Relaxed structures from a DFT study of an adlayer of SiCl on W(110)

They can include metastable forms and reference structures, such as a clean host or a free molecule. Learned potentials proposed many of the starting structures, and made any amorphous part.

A slab (ClSiW64), relaxed in rev-vdW-DF2 with the first 32 atoms held:
66
Lattice="10.9878 0 0 -3.6626 10.3594 0 0 0 25" pbc="T T F"
W 0 0 6
W 2.747 0 6
W 5.494 0 6
W 8.241 0 6
W -0.916 2.59 6
W 1.831 2.59 6
W 4.578 2.59 6
W 7.325 2.59 6
W -1.831 5.18 6
W 0.916 5.18 6
W 3.663 5.18 6
W 6.41 5.18 6
W -2.747 7.769 6
W 0 7.769 6
W 2.747 7.769 6
W 5.494 7.769 6
W 0.916 1.295 8.243
W 3.663 1.295 8.243
W 6.41 1.295 8.243
W 9.156 1.295 8.243
W 0 3.885 8.243
W 2.747 3.885 8.243
W 5.494 3.885 8.243
W 8.241 3.885 8.243
W -0.916 6.475 8.243
W 1.831 6.475 8.243
W 4.578 6.475 8.243
W 7.325 6.475 8.243
W -1.831 9.064 8.243
W 0.916 9.064 8.243
W 3.663 9.064 8.243
W 6.41 9.064 8.243
W 0.016 0.022 10.454
W 2.758 -0.001 10.489
W 8.246 0 10.497
W -0.92 2.599 10.489
W 1.831 2.59 10.488
W 4.583 2.58 10.489
W 7.325 2.59 10.488
W 0.905 5.181 10.489
W 3.647 5.157 10.454
W 6.404 5.18 10.497
W 9.141 5.191 10.498
W -2.748 7.775 10.497
W 0 7.769 10.488
W 2.749 7.764 10.497
W 5.494 7.769 10.489
W 1.847 10.348 10.498
W 0.916 1.295 12.636
W 2.747 3.885 12.636
W 3.667 1.292 12.656
W 6.423 1.276 12.66
W 9.147 1.314 12.658
W -0.004 3.888 12.656
W 5.503 3.866 12.658
W 8.228 3.904 12.66
W 4.526 6.401 12.655
W -0.938 6.48 12.66
W 1.811 6.477 12.658
W 7.297 6.494 12.737
W 3.691 9.045 12.738
W -1.81 9.062 12.658
W 0.938 9.059 12.66
W 6.462 9.138 12.655
Si 5.494 7.771 14.455
Cl 5.498 7.778 16.523

A slab (ClSiW64), relaxed in rev-vdW-DF2 with the first 32 atoms held:
66
Lattice="10.9878 0 0 -3.6626 10.3594 0 0 0 25" pbc="T T F"
W 0 0 6
W 2.747 0 6
W 5.494 0 6
W 8.241 0 6
W -0.916 2.59 6
W 1.831 2.59 6
W 4.578 2.59 6
W 7.325 2.59 6
W -1.831 5.18 6
W 0.916 5.18 6
W 3.663 5.18 6
W 6.41 5.18 6
W -2.747 7.769 6
W 0 7.769 6
W 2.747 7.769 6
W 5.494 7.769 6
W 0.916 1.295 8.243
W 3.663 1.295 8.243
W 6.41 1.295 8.243
W 9.156 1.295 8.243
W 0 3.885 8.243
W 2.747 3.885 8.243
W 5.494 3.885 8.243
W 8.241 3.885 8.243
W -0.916 6.475 8.243
W 1.831 6.475 8.243
W 4.578 6.475 8.243
W 7.325 6.475 8.243
W -1.831 9.064 8.243
W 0.916 9.064 8.243
W 3.663 9.064 8.243
W 6.41 9.064 8.243
W 2.756 0.008 10.487
W 5.509 0.016 10.465
W -0.91 2.585 10.49
W 1.829 2.592 10.486
W 4.574 2.592 10.494
W 7.328 2.593 10.495
W 0.907 5.189 10.498
W 3.655 5.182 10.487
W 6.402 5.18 10.487
W 9.152 5.174 10.483
W -2.741 7.761 10.495
W -0.012 7.772 10.489
W 2.743 7.77 10.495
W 5.491 7.769 10.482
W -3.652 10.353 10.493
W 4.586 10.357 10.489
W 6.408 1.295 12.646
W 0.006 3.853 12.646
W 8.23 3.862 12.638
W 7.299 6.463 12.641
W 0.917 1.28 12.661
W 3.651 1.3 12.652
W 9.155 1.285 12.662
W 2.74 3.892 12.654
W 5.483 3.883 12.658
W -0.956 6.442 12.722
W 1.853 6.491 12.663
W 4.573 6.479 12.654
W -1.87 9.05 12.718
W 0.983 9.096 12.659
W 3.7 9.07 12.662
W 6.402 9.059 12.665
Si -0.315 8.306 14.601
Cl -0.523 6.061 15.194

A slab (Cl4Si4W64), relaxed in rev-vdW-DF2 with the first 32 atoms held:
72
Lattice="10.9878 0 0 -3.6626 10.3594 0 0 0 25" pbc="T T F"
W 0 0 6
W 2.747 0 6
W 5.494 0 6
W 8.241 0 6
W -0.916 2.59 6
W 1.831 2.59 6
W 4.578 2.59 6
W 7.325 2.59 6
W -1.831 5.18 6
W 0.916 5.18 6
W 3.663 5.18 6
W 6.41 5.18 6
W -2.747 7.769 6
W 0 7.769 6
W 2.747 7.769 6
W 5.494 7.769 6
W 0.916 1.295 8.243
W 3.663 1.295 8.243
W 6.41 1.295 8.243
W 9.156 1.295 8.243
W 0 3.885 8.243
W 2.747 3.885 8.243
W 5.494 3.885 8.243
W 8.241 3.885 8.243
W -0.916 6.475 8.243
W 1.831 6.475 8.243
W 4.578 6.475 8.243
W 7.325 6.475 8.243
W -1.831 9.064 8.243
W 0.916 9.064 8.243
W 3.663 9.064 8.243
W 6.41 9.064 8.243
W 0 -0.001 10.427
W 7.325 2.589 10.427
W 3.662 5.179 10.427
W 0 7.769 10.427
W 2.747 0.001 10.495
W 5.494 0 10.514
W -0.915 2.59 10.495
W 1.831 2.589 10.514
W 4.577 2.588 10.495
W -1.831 5.179 10.514
W 0.915 5.178 10.495
W 6.41 5.18 10.495
W 2.747 7.77 10.495
W 5.494 7.769 10.514
W 8.24 7.768 10.495
W 4.577 10.358 10.495
W 0.872 1.232 12.644
W 9.156 1.294 12.648
W 6.452 1.356 12.645
W 8.197 3.822 12.645
W 2.79 3.945 12.645
W 5.493 3.884 12.648
W 4.534 6.412 12.645
W -0.873 6.535 12.645
W 1.831 6.474 12.648
W 0.872 9.002 12.644
W -1.832 9.064 12.648
W 6.453 9.125 12.645
W 3.662 1.294 12.839
W 0 3.884 12.839
W 7.325 6.474 12.839
W 3.662 9.064 12.839
Si 1.831 2.588 14.482
Si -1.831 5.178 14.482
Si 5.494 7.768 14.482
Si 1.831 10.357 14.482
Cl 1.829 2.579 16.541
Cl 9.157 5.171 16.541
Cl 5.493 7.761 16.541
Cl 1.83 10.35 16.541

A slab (Cl4Si4W64), relaxed in rev-vdW-DF2 with the first 32 atoms held:
72
Lattice="10.9878 0 0 -3.6626 10.3594 0 0 0 25" pbc="T T F"
W 0 0 6
W 2.747 0 6
W 5.494 0 6
W 8.241 0 6
W -0.916 2.59 6
W 1.831 2.59 6
W 4.578 2.59 6
W 7.325 2.59 6
W -1.831 5.18 6
W 0.916 5.18 6
W 3.663 5.18 6
W 6.41 5.18 6
W -2.747 7.769 6
W 0 7.769 6
W 2.747 7.769 6
W 5.494 7.769 6
W 0.916 1.295 8.243
W 3.663 1.295 8.243
W 6.41 1.295 8.243
W 9.156 1.295 8.243
W 0 3.885 8.243
W 2.747 3.885 8.243
W 5.494 3.885 8.243
W 8.241 3.885 8.243
W -0.916 6.475 8.243
W 1.831 6.475 8.243
W 4.578 6.475 8.243
W 7.325 6.475 8.243
W -1.831 9.064 8.243
W 0.916 9.064 8.243
W 3.663 9.064 8.243
W 6.41 9.064 8.243
W 7.338 2.582 10.431
W -0.012 7.778 10.431
W 2.733 0.008 10.502
W 5.481 0.009 10.498
W -0.903 2.578 10.502
W 1.841 2.604 10.486
W 4.584 2.596 10.494
W -1.818 5.17 10.498
W 0.92 5.187 10.494
W 3.673 5.194 10.457
W 6.421 5.175 10.495
W 2.74 7.779 10.495
W 5.482 7.753 10.475
W 8.235 7.761 10.503
W 7.317 10.347 10.464
W 4.573 10.35 10.503
W 8.226 3.797 12.644
W 2.788 3.943 12.649
W 5.492 3.894 12.649
W 1.841 6.476 12.65
W 4.585 6.483 12.621
W 0.839 9.021 12.643
W 0.916 1.295 12.695
W 9.158 1.259 12.701
W 6.452 1.361 12.65
W 7.362 6.439 12.742
W -0.867 6.536 12.65
W 6.359 8.992 12.656
W -1.864 9.053 12.7
W 3.618 9.087 12.742
W 3.681 1.329 12.813
W 0.026 3.913 12.814
Si 5.413 0.05 14.468
Si 1.864 2.642 14.525
Si -1.756 5.118 14.468
Si 7.292 10.304 14.496
Cl 9.113 5.184 16.525
Cl 7.228 10.197 16.546
Cl 1.857 10.315 16.525
Cl 1.949 2.753 16.576

A slab (Cl4Si4W64), relaxed in rev-vdW-DF2 with the first 32 atoms held:
72
Lattice="10.9878 0 0 -3.6626 10.3594 0 0 0 25" pbc="T T F"
W 0 0 6
W 2.747 0 6
W 5.494 0 6
W 8.241 0 6
W -0.916 2.59 6
W 1.831 2.59 6
W 4.578 2.59 6
W 7.325 2.59 6
W -1.831 5.18 6
W 0.916 5.18 6
W 3.663 5.18 6
W 6.41 5.18 6
W -2.747 7.769 6
W 0 7.769 6
W 2.747 7.769 6
W 5.494 7.769 6
W 0.916 1.295 8.243
W 3.663 1.295 8.243
W 6.41 1.295 8.243
W 9.156 1.295 8.243
W 0 3.885 8.243
W 2.747 3.885 8.243
W 5.494 3.885 8.243
W 8.241 3.885 8.243
W -0.916 6.475 8.243
W 1.831 6.475 8.243
W 4.578 6.475 8.243
W 7.325 6.475 8.243
W -1.831 9.064 8.243
W 0.916 9.064 8.243
W 3.663 9.064 8.243
W 6.41 9.064 8.243
W 7.325 2.59 10.422
W 0 7.77 10.446
W 5.488 0.02 10.48
W -0.908 2.574 10.493
W 1.831 2.59 10.504
W 4.571 2.606 10.493
W -1.825 5.16 10.48
W 0.918 5.183 10.502
W 3.663 5.206 10.461
W 6.41 5.184 10.496
W -2.742 7.754 10.504
W 2.742 7.785 10.504
W 5.494 7.77 10.503
W 7.325 10.333 10.461
W -0.918 10.356 10.502
W 4.578 10.355 10.496
W 9.17 1.285 12.648
W 6.449 1.369 12.633
W 8.202 3.811 12.633
W 5.48 3.895 12.647
W 4.559 6.493 12.642
W 6.429 9.046 12.642
W 0.893 1.22 12.667
W 2.769 3.959 12.667
W -0.898 6.457 12.692
W 1.845 6.482 12.692
W 7.327 6.451 12.723
W -1.844 9.057 12.694
W 0.899 9.083 12.692
W 3.66 9.088 12.723
W 3.652 1.342 12.812
W 0.01 3.837 12.813
Si 5.435 0.133 14.499
Si 1.833 2.588 14.497
Si -1.779 5.051 14.499
Si 0.01 7.763 14.537
Cl 5.652 0.264 16.539
Cl 8.981 4.926 16.539
Cl 1.832 2.584 16.562
Cl 0.028 7.75 16.585

A slab (Cl4Si4W64), relaxed in rev-vdW-DF2 with the first 32 atoms held:
72
Lattice="10.9878 0 0 -3.6626 10.3594 0 0 0 25" pbc="T T F"
W 0 0 6
W 2.747 0 6
W 5.494 0 6
W 8.241 0 6
W -0.916 2.59 6
W 1.831 2.59 6
W 4.578 2.59 6
W 7.325 2.59 6
W -1.831 5.18 6
W 0.916 5.18 6
W 3.663 5.18 6
W 6.41 5.18 6
W -2.747 7.769 6
W 0 7.769 6
W 2.747 7.769 6
W 5.494 7.769 6
W 0.916 1.295 8.243
W 3.663 1.295 8.243
W 6.41 1.295 8.243
W 9.156 1.295 8.243
W 0 3.885 8.243
W 2.747 3.885 8.243
W 5.494 3.885 8.243
W 8.241 3.885 8.243
W -0.916 6.475 8.243
W 1.831 6.475 8.243
W 4.578 6.475 8.243
W 7.325 6.475 8.243
W -1.831 9.064 8.243
W 0.916 9.064 8.243
W 3.663 9.064 8.243
W 6.41 9.064 8.243
W 4.564 2.6 10.431
W 2.751 0.009 10.467
W 5.498 0.005 10.498
W 1.817 2.598 10.502
W 7.322 2.584 10.498
W 10.061 2.571 10.47
W 0.904 5.188 10.489
W 3.65 5.191 10.502
W 6.402 5.173 10.467
W 9.149 5.167 10.499
W -2.734 7.76 10.454
W 0.009 7.781 10.499
W 2.761 7.787 10.47
W 5.506 7.765 10.504
W -3.654 10.349 10.504
W 4.59 10.351 10.492
W 9.186 1.286 12.641
W 3.698 1.379 12.637
W 5.427 3.823 12.637
W 3.681 9.04 12.642
W 0.927 1.303 12.718
W 6.429 1.281 12.658
W -0.066 3.829 12.671
W 2.704 3.915 12.73
W 8.21 3.862 12.706
W 4.574 6.461 12.718
W 7.335 6.468 12.69
W 1.861 6.555 12.671
W -1.822 9.057 12.69
W 0.927 9.101 12.707
W 6.408 9.066 12.702
W -0.885 6.453 12.762
Si 2.742 0.089 14.484
Si 0.854 5.223 14.481
Si 6.323 5.155 14.484
Si -2.559 7.636 14.55
Cl 2.855 0.287 16.527
Cl 6.175 4.983 16.527
Cl 0.923 5.175 16.543
Cl -2.547 7.628 16.599

A slab (Cl6Si6W64), relaxed in rev-vdW-DF2 with the first 32 atoms held:
76
Lattice="10.9878 0 0 -3.6626 10.3594 0 0 0 25" pbc="T T F"
W 0 0 6
W 2.747 0 6
W 5.494 0 6
W 8.241 0 6
W -0.916 2.59 6
W 1.831 2.59 6
W 4.578 2.59 6
W 7.325 2.59 6
W -1.831 5.18 6
W 0.916 5.18 6
W 3.663 5.18 6
W 6.41 5.18 6
W -2.747 7.769 6
W 0 7.769 6
W 2.747 7.769 6
W 5.494 7.769 6
W 0.916 1.295 8.243
W 3.663 1.295 8.243
W 6.41 1.295 8.243
W 9.156 1.295 8.243
W 0 3.885 8.243
W 2.747 3.885 8.243
W 5.494 3.885 8.243
W 8.241 3.885 8.243
W -0.916 6.475 8.243
W 1.831 6.475 8.243
W 4.578 6.475 8.243
W 7.325 6.475 8.243
W -1.831 9.064 8.243
W 0.916 9.064 8.243
W 3.663 9.064 8.243
W 6.41 9.064 8.243
W 7.334 2.584 10.435
W 3.655 5.185 10.435
W 2.758 0.015 10.489
W 5.504 0.006 10.487
W -0.906 2.579 10.5
W 1.834 2.601 10.487
W 4.581 2.593 10.496
W 0.906 5.19 10.501
W 6.407 5.176 10.496
W 9.154 5.168 10.487
W -0.012 7.778 10.451
W 2.734 7.775 10.5
W 5.485 7.763 10.487
W 8.23 7.754 10.489
W -3.65 10.35 10.451
W 4.592 10.354 10.5
W 6.46 1.345 12.644
W 8.21 3.821 12.644
W 2.779 3.949 12.644
W 4.529 6.424 12.644
W 0.926 1.288 12.694
W 9.163 1.291 12.677
W 5.494 3.885 12.651
W -0.925 6.481 12.694
W 1.826 6.479 12.677
W -1.831 9.064 12.705
W 0.907 9.071 12.694
W 6.419 9.057 12.693
W 3.698 1.343 12.781
W 0.001 3.884 12.806
W 7.291 6.425 12.781
W 3.663 9.064 12.806
Si 1.785 2.688 14.518
Si -1.782 5.08 14.518
Si 5.387 7.781 14.518
Si 1.942 10.346 14.518
Si -0.309 7.988 14.553
Si -3.353 10.141 14.553
Cl 5.733 0.197 16.56
Cl 1.941 2.88 16.56
Cl 9.048 4.889 16.56
Cl 5.258 7.57 16.56
Cl -0.243 7.941 16.6
Cl -3.418 10.187 16.6

A slab (Cl6Si6W64), relaxed in rev-vdW-DF2 with the first 32 atoms held:
76
Lattice="10.9878 0 0 -3.6626 10.3594 0 0 0 25" pbc="T T F"
W 0 0 6
W 2.747 0 6
W 5.494 0 6
W 8.241 0 6
W -0.916 2.59 6
W 1.831 2.59 6
W 4.578 2.59 6
W 7.325 2.59 6
W -1.831 5.18 6
W 0.916 5.18 6
W 3.663 5.18 6
W 6.41 5.18 6
W -2.747 7.769 6
W 0 7.769 6
W 2.747 7.769 6
W 5.494 7.769 6
W 0.916 1.295 8.243
W 3.663 1.295 8.243
W 6.41 1.295 8.243
W 9.156 1.295 8.243
W 0 3.885 8.243
W 2.747 3.885 8.243
W 5.494 3.885 8.243
W 8.241 3.885 8.243
W -0.916 6.475 8.243
W 1.831 6.475 8.243
W 4.578 6.475 8.243
W 7.325 6.475 8.243
W -1.831 9.064 8.243
W 0.916 9.064 8.243
W 3.663 9.064 8.243
W 6.41 9.064 8.243
W 8.24 0.001 10.44
W 6.409 5.181 10.44
W 2.745 0 10.46
W 5.486 0.017 10.502
W -0.908 2.572 10.473
W 1.834 2.592 10.5
W 4.572 2.606 10.474
W 7.325 2.59 10.503
W -1.825 5.16 10.497
W 0.914 5.18 10.46
W 3.654 5.196 10.502
W -2.739 7.751 10.473
W 0.002 7.772 10.5
W 2.741 7.786 10.474
W 5.494 7.769 10.503
W -3.656 10.34 10.497
W 9.124 1.219 12.645
W 5.524 3.965 12.644
W 7.292 6.399 12.645
W 3.693 9.145 12.644
W 3.645 1.313 12.693
W 6.404 1.332 12.715
W 8.25 3.848 12.705
W 0.021 3.863 12.692
W 2.764 3.92 12.75
W 1.813 6.492 12.693
W 4.572 6.512 12.715
W -1.81 9.043 12.692
W 6.418 9.027 12.705
W 0.933 9.1 12.75
W 0.897 1.258 12.754
W -0.935 6.438 12.754
Si -0.803 2.43 14.505
Si 4.547 2.697 14.5
Si -2.635 7.611 14.504
Si 2.716 7.876 14.5
Si 2.669 0.051 14.557
Si 0.834 5.233 14.557
Cl 9.943 2.31 16.542
Cl 4.743 2.839 16.541
Cl 8.11 7.491 16.542
Cl 2.913 8.018 16.541
Cl 2.674 0.05 16.608
Cl 0.838 5.233 16.608

A slab (Cl6Si6W64), relaxed in rev-vdW-DF2 with the first 32 atoms held:
76
Lattice="10.9878 0 0 -3.6626 10.3594 0 0 0 25" pbc="T T F"
W 0 0 6
W 2.747 0 6
W 5.494 0 6
W 8.241 0 6
W -0.916 2.59 6
W 1.831 2.59 6
W 4.578 2.59 6
W 7.325 2.59 6
W -1.831 5.18 6
W 0.916 5.18 6
W 3.663 5.18 6
W 6.41 5.18 6
W -2.747 7.769 6
W 0 7.769 6
W 2.747 7.769 6
W 5.494 7.769 6
W 0.916 1.295 8.243
W 3.663 1.295 8.243
W 6.41 1.295 8.243
W 9.156 1.295 8.243
W 0 3.885 8.243
W 2.747 3.885 8.243
W 5.494 3.885 8.243
W 8.241 3.885 8.243
W -0.916 6.475 8.243
W 1.831 6.475 8.243
W 4.578 6.475 8.243
W 7.325 6.475 8.243
W -1.831 9.064 8.243
W 0.916 9.064 8.243
W 3.663 9.064 8.243
W 6.41 9.064 8.243
W 2.731 0.008 10.5
W 10.97 0.011 10.465
W 1.82 2.595 10.465
W 4.569 2.588 10.502
W 7.314 2.579 10.47
W 10.067 2.601 10.498
W -1.82 5.191 10.47
W 0.924 5.181 10.502
W 3.674 5.174 10.465
W 6.415 5.168 10.498
W -2.738 7.786 10.495
W 0.013 7.782 10.461
W 2.763 7.761 10.5
W 5.512 7.759 10.465
W 1.819 10.346 10.461
W 4.569 10.343 10.495
W 0.916 9.064 12.62
W 6.354 1.243 12.657
W 0.875 1.31 12.696
W 3.656 1.282 12.694
W 9.077 1.284 12.746
W 2.747 3.885 12.701
W 8.241 3.885 12.689
W -0.86 6.527 12.657
W 1.838 6.488 12.694
W 4.619 6.46 12.697
W 7.405 6.486 12.746
W -1.825 9.061 12.683
W 3.656 9.068 12.683
W 6.41 9.064 12.711
W 5.49 3.836 12.755
W 0.004 3.933 12.755
Si 1.955 2.481 14.549
Si 7.309 2.536 14.517
Si -1.816 5.234 14.517
Si 3.541 5.287 14.55
Si 10.639 0.242 14.564
Si 5.843 7.527 14.564
Cl 10.487 0.364 16.606
Cl 2.329 2.242 16.553
Cl 7.135 2.489 16.568
Cl -1.643 5.282 16.568
Cl 3.172 5.521 16.554
Cl 5.996 7.405 16.605

A slab (Cl6Si6W64), relaxed in rev-vdW-DF2 with the first 32 atoms held:
76
Lattice="10.9878 0 0 -3.6626 10.3594 0 0 0 25" pbc="T T F"
W 0 0 6
W 2.747 0 6
W 5.494 0 6
W 8.241 0 6
W -0.916 2.59 6
W 1.831 2.59 6
W 4.578 2.59 6
W 7.325 2.59 6
W -1.831 5.18 6
W 0.916 5.18 6
W 3.663 5.18 6
W 6.41 5.18 6
W -2.747 7.769 6
W 0 7.769 6
W 2.747 7.769 6
W 5.494 7.769 6
W 0.916 1.295 8.243
W 3.663 1.295 8.243
W 6.41 1.295 8.243
W 9.156 1.295 8.243
W 0 3.885 8.243
W 2.747 3.885 8.243
W 5.494 3.885 8.243
W 8.241 3.885 8.243
W -0.916 6.475 8.243
W 1.831 6.475 8.243
W 4.578 6.475 8.243
W 7.325 6.475 8.243
W -1.831 9.064 8.243
W 0.916 9.064 8.243
W 3.663 9.064 8.243
W 6.41 9.064 8.243
W 7.323 2.591 10.429
W -0.002 7.771 10.429
W 2.74 0 10.498
W 5.493 0.001 10.495
W 10.986 0.001 10.457
W -0.906 2.591 10.498
W 1.834 2.588 10.481
W 4.576 2.597 10.498
W -1.832 5.18 10.495
W 0.918 5.171 10.498
W 3.661 5.181 10.457
W 6.402 5.179 10.498
W -2.749 7.777 10.498
W 2.756 7.771 10.498
W 5.496 7.768 10.481
W 4.58 10.35 10.498
W 6.45 1.347 12.645
W 8.205 3.829 12.645
W -0.875 6.527 12.645
W 0.88 9.009 12.645
W 0.916 1.295 12.704
W 9.137 1.309 12.661
W 2.747 3.884 12.704
W 5.498 3.882 12.67
W 1.812 6.488 12.661
W 4.579 6.475 12.704
W -1.827 9.061 12.67
W 6.41 9.064 12.704
W 3.705 1.265 12.792
W -0.031 3.907 12.798
W 7.368 6.445 12.792
W 3.631 9.087 12.798
Si 5.493 0.001 14.483
Si 10.729 0.183 14.543
Si -1.832 5.181 14.483
Si 3.404 5.363 14.543
Si 2.085 2.41 14.573
Si 5.748 7.59 14.573
Cl 10.344 0.453 16.537
Cl -1.765 5.132 16.546
Cl 3.021 5.632 16.537
Cl 1.897 10.312 16.546
Cl 2.235 2.303 16.615
Cl 5.898 7.482 16.615

A slab (Cl8Si8W64), relaxed in rev-vdW-DF2 with the first 32 atoms held:
80
Lattice="10.9878 0 0 -3.6626 10.3594 0 0 0 25" pbc="T T F"
W 0 0 6
W 2.747 0 6
W 5.494 0 6
W 8.241 0 6
W -0.916 2.59 6
W 1.831 2.59 6
W 4.578 2.59 6
W 7.325 2.59 6
W -1.831 5.18 6
W 0.916 5.18 6
W 3.663 5.18 6
W 6.41 5.18 6
W -2.747 7.769 6
W 0 7.769 6
W 2.747 7.769 6
W 5.494 7.769 6
W 0.916 1.295 8.243
W 3.663 1.295 8.243
W 6.41 1.295 8.243
W 9.156 1.295 8.243
W 0 3.885 8.243
W 2.747 3.885 8.243
W 5.494 3.885 8.243
W 8.241 3.885 8.243
W -0.916 6.475 8.243
W 1.831 6.475 8.243
W 4.578 6.475 8.243
W 7.325 6.475 8.243
W -1.831 9.064 8.243
W 0.916 9.064 8.243
W 3.663 9.064 8.243
W 6.41 9.064 8.243
W 5.489 0.004 10.464
W 10.983 0.004 10.464
W -0.908 2.601 10.495
W 1.837 2.586 10.464
W 4.586 2.601 10.495
W 7.33 2.586 10.464
W 0.908 5.169 10.495
W 3.658 5.183 10.464
W 6.402 5.169 10.495
W 9.151 5.183 10.464
W -2.739 7.781 10.495
W 0.005 7.766 10.464
W 2.755 7.781 10.495
W 5.499 7.766 10.464
W -0.923 10.348 10.495
W 4.571 10.348 10.495
W 0.916 1.295 12.702
W 3.663 1.295 12.732
W 6.41 1.295 12.702
W 9.156 1.295 12.733
W 0 3.885 12.705
W 2.747 3.885 12.702
W 5.494 3.885 12.705
W 8.241 3.885 12.702
W -0.916 6.475 12.702
W 1.832 6.475 12.733
W 4.578 6.474 12.702
W 7.325 6.475 12.733
W -1.831 9.065 12.705
W 0.916 9.064 12.702
W 3.663 9.065 12.705
W 6.409 9.065 12.702
Si 5.153 0.241 14.57
Si 10.647 0.241 14.57
Si 2.173 2.348 14.57
Si 7.666 2.349 14.57
Si 3.322 5.421 14.57
Si 8.815 5.421 14.57
Si 0.342 7.528 14.57
Si 5.835 7.528 14.57
Cl 5.13 0.257 16.617
Cl 10.623 0.258 16.617
Cl 2.196 2.332 16.617
Cl 7.689 2.333 16.617
Cl 3.299 5.437 16.617
Cl 8.792 5.438 16.617
Cl 0.365 7.511 16.617
Cl 5.857 7.513 16.617

A slab (Cl8Si8W64), relaxed in rev-vdW-DF2 with the first 32 atoms held:
80
Lattice="10.9878 0 0 -3.6626 10.3594 0 0 0 25" pbc="T T F"
W 0 0 6
W 2.747 0 6
W 5.494 0 6
W 8.241 0 6
W -0.916 2.59 6
W 1.831 2.59 6
W 4.578 2.59 6
W 7.325 2.59 6
W -1.831 5.18 6
W 0.916 5.18 6
W 3.663 5.18 6
W 6.41 5.18 6
W -2.747 7.769 6
W 0 7.769 6
W 2.747 7.769 6
W 5.494 7.769 6
W 0.916 1.295 8.243
W 3.663 1.295 8.243
W 6.41 1.295 8.243
W 9.156 1.295 8.243
W 0 3.885 8.243
W 2.747 3.885 8.243
W 5.494 3.885 8.243
W 8.241 3.885 8.243
W -0.916 6.475 8.243
W 1.831 6.475 8.243
W 4.578 6.475 8.243
W 7.325 6.475 8.243
W -1.831 9.064 8.243
W 0.916 9.064 8.243
W 3.663 9.064 8.243
W 6.41 9.064 8.243
W 2.742 0.004 10.464
W 8.236 0.004 10.464
W -0.91 2.586 10.464
W 1.839 2.601 10.495
W 4.583 2.586 10.464
W 7.333 2.601 10.495
W 0.911 5.183 10.464
W 3.655 5.169 10.495
W 6.405 5.183 10.464
W 9.149 5.169 10.495
W -2.742 7.766 10.464
W 0.008 7.78 10.495
W 2.752 7.766 10.464
W 5.502 7.78 10.495
W 1.824 10.348 10.495
W 7.318 10.349 10.495
W 0.916 1.295 12.733
W 3.663 1.295 12.703
W 6.41 1.295 12.733
W 9.157 1.295 12.703
W 0 3.885 12.703
W 2.747 3.885 12.705
W 5.494 3.884 12.703
W 8.241 3.885 12.705
W -0.916 6.475 12.733
W 1.831 6.475 12.703
W 4.578 6.474 12.733
W 7.325 6.475 12.703
W -1.831 9.065 12.703
W 0.916 9.064 12.705
W 3.663 9.064 12.703
W 6.41 9.064 12.705
Si 2.407 0.241 14.57
Si 7.902 0.239 14.57
Si 4.918 2.349 14.57
Si -0.576 2.35 14.57
Si 0.576 5.42 14.57
Si 6.071 5.419 14.57
Si -2.408 7.53 14.57
Si 3.087 7.529 14.57
Cl 2.382 0.26 16.617
Cl 7.881 0.253 16.617
Cl -0.554 2.335 16.617
Cl 4.945 2.33 16.617
Cl 0.55 5.439 16.617
Cl 6.049 5.434 16.617
Cl -2.386 7.516 16.617
Cl 3.112 7.51 16.617

A slab (Cl8Si8W64), relaxed in rev-vdW-DF2 with the first 32 atoms held:
80
Lattice="10.9878 0 0 -3.6626 10.3594 0 0 0 25" pbc="T T F"
W 0 0 6
W 2.747 0 6
W 5.494 0 6
W 8.241 0 6
W -0.916 2.59 6
W 1.831 2.59 6
W 4.578 2.59 6
W 7.325 2.59 6
W -1.831 5.18 6
W 0.916 5.18 6
W 3.663 5.18 6
W 6.41 5.18 6
W -2.747 7.769 6
W 0 7.769 6
W 2.747 7.769 6
W 5.494 7.769 6
W 0.916 1.295 8.243
W 3.663 1.295 8.243
W 6.41 1.295 8.243
W 9.156 1.295 8.243
W 0 3.885 8.243
W 2.747 3.885 8.243
W 5.494 3.885 8.243
W 8.241 3.885 8.243
W -0.916 6.475 8.243
W 1.831 6.475 8.243
W 4.578 6.475 8.243
W 7.325 6.475 8.243
W -1.831 9.064 8.243
W 0.916 9.064 8.243
W 3.663 9.064 8.243
W 6.41 9.064 8.243
W 2.747 0 10.499
W 8.241 0 10.499
W 10.985 0.002 10.462
W -0.916 2.59 10.499
W 1.834 2.588 10.462
W 4.578 2.59 10.499
W 7.322 2.592 10.462
W -1.828 5.178 10.462
W 0.915 5.18 10.499
W 3.66 5.182 10.462
W 6.41 5.18 10.499
W -2.747 7.769 10.499
W -0.003 7.772 10.462
W 2.747 7.77 10.499
W 5.497 7.767 10.462
W 1.834 10.357 10.462
W 0.916 1.295 12.7
W 3.679 1.284 12.72
W 6.41 1.295 12.7
W 9.14 1.306 12.72
W 0.016 3.873 12.719
W 2.747 3.885 12.699
W 5.478 3.896 12.72
W 8.241 3.885 12.699
W -0.916 6.475 12.699
W 1.815 6.487 12.719
W 4.578 6.474 12.699
W 7.341 6.463 12.72
W -1.847 9.076 12.72
W 0.915 9.065 12.699
W 3.679 9.053 12.719
W 6.41 9.064 12.7
Si 10.721 0.189 14.557
Si 2.099 2.402 14.556
Si 7.062 2.776 14.556
Si -1.562 4.991 14.556
Si 3.391 5.372 14.556
Si 5.76 7.579 14.556
Si -0.268 7.959 14.556
Si 2.099 10.169 14.556
Cl 10.433 0.392 16.58
Cl 2.39 2.2 16.579
Cl 6.775 2.978 16.58
Cl -1.267 4.785 16.578
Cl 3.093 5.583 16.577
Cl 6.049 7.372 16.579
Cl -0.563 8.168 16.578
Cl 2.392 9.958 16.578
